Relaxed point defects in BaIn2O4 (P21/m)

Each is one defect in a periodic cell, named by the atoms that it adds and removes. Nearby atoms may have rearranged, and its site needn't be the most stable one. Unless it was free, the lattice is the bulk crystal's, which may come from another functional.

One interstitial H atom (Ba8HIn16O32, charge +1), relaxed in r2SCAN:
57
Lattice="-3.8268 6.4904 -6.3203 -3.8268 -6.4904 -6.3203 -11.2855 0 -0.1127" pbc="T T T"
O -17.045 0.078 -11.553
O -11.458 0.049 -11.467
H -13.242 1.619 -10.865
Ba -16.008 1.621 -9.557
Ba -12.544 -1.649 -9.525
Ba -6.889 -1.619 -9.483
Ba -10.186 1.622 -9.529
O -14.263 -4.869 -7.642
O -11.355 -0.057 -7.608
O -14.195 1.622 -7.635
O -11.355 3.302 -7.606
O -8.581 -4.869 -7.523
O -11.342 -3.275 -7.529
O -5.75 -3.201 -7.538
O -14.107 -1.641 -7.451
O -5.715 -0.041 -7.544
O -8.541 1.621 -7.529
O -5.715 3.285 -7.544
O -14.107 4.885 -7.452
O -8.457 -1.582 -7.428
O -8.457 4.824 -7.429
In -12.443 -4.869 -6.624
In -12.33 1.622 -6.598
In -6.692 -4.868 -6.508
In -6.682 1.622 -6.508
In -9.443 -3.185 -6.447
In -15.115 -0.001 -6.444
In -9.48 0.013 -6.37
In -15.115 3.246 -6.445
In -9.48 3.232 -6.37
In -3.867 -3.238 -6.335
In -12.271 -1.62 -6.227
In -6.628 -1.615 -6.176
In -12.271 4.864 -6.227
In -6.629 4.859 -6.176
O -10.499 1.623 -5.358
O -4.839 -4.868 -5.302
O -4.829 1.623 -5.308
O -13.219 -3.325 -5.234
O -10.391 -1.643 -5.23
O -4.762 -1.623 -5.159
O -13.245 0.036 -5.223
O -13.245 3.207 -5.225
O -10.391 4.89 -5.231
O -4.763 4.869 -5.159
O -10.208 -4.865 -5.112
O -7.63 -3.295 -5.147
O -7.599 0.039 -5.143
O -7.599 3.205 -5.144
Ba -12.116 1.622 -3.308
Ba -6.398 1.622 -3.256
Ba -8.716 -1.594 -3.205
Ba -3.063 -1.625 -3.163
O -7.516 0.03 -1.212
O -1.923 -0.045 -1.219
In -5.616 -0.061 -0.129
In -0.041 -0.008 -0.015

One interstitial H atom (Ba8HIn16O32, charge -1), relaxed in r2SCAN:
57
Lattice="-3.8268 6.4904 -6.3203 -3.8268 -6.4904 -6.3203 -11.2855 0 -0.1127" pbc="T T T"
O -17.03 0.036 -11.652
O -11.404 0.056 -11.483
Ba -15.959 1.585 -9.628
Ba -12.499 -1.542 -9.525
Ba -6.913 -1.427 -9.478
H -7.229 1.254 -9.466
Ba -9.916 1.591 -9.55
O -14.174 -4.859 -7.685
O -8.554 -4.865 -7.56
O -11.335 -3.186 -7.63
O -5.735 -3.163 -7.587
O -11.323 -0.036 -7.578
O -14.196 1.615 -7.591
O -11.318 3.277 -7.584
O -14.1 -1.598 -7.481
O -5.67 -0.064 -7.463
O -5.699 3.286 -7.512
O -14.113 4.845 -7.507
O -8.481 -1.595 -7.367
O -8.476 4.847 -7.381
O -8.617 1.641 -7.33
In -12.315 -4.87 -6.631
In -6.692 -4.864 -6.558
In -12.317 1.622 -6.595
In -15.106 -3.238 -6.508
In -6.681 1.614 -6.545
In -9.467 -3.243 -6.382
In -9.487 0.002 -6.275
In -3.823 0.002 -6.289
In -3.828 3.247 -6.317
In -9.488 3.254 -6.272
In -12.26 4.86 -6.271
In -12.259 -1.621 -6.246
In -6.613 -1.634 -6.173
In -6.618 4.875 -6.182
O -4.852 -4.861 -5.469
O -10.486 -4.867 -5.389
O -13.223 -3.292 -5.287
O -10.539 1.624 -5.275
O -4.839 1.634 -5.285
O -7.576 -3.306 -5.16
O -10.409 -1.649 -5.18
O -13.244 0.021 -5.204
O -13.243 3.222 -5.234
O -10.41 4.9 -5.185
O -4.744 4.905 -5.182
O -4.738 -1.662 -5.148
O -7.577 0.016 -5.104
O -7.575 3.236 -5.103
Ba -12.166 1.645 -3.289
Ba -3.061 -1.76 -3.153
Ba -8.663 -1.706 -3.211
Ba -6.42 1.63 -3.242
O -7.498 -0.056 -1.326
O -1.911 -0.069 -1.279
In -11.276 0.001 -0.191
In -5.641 0.002 -0.068
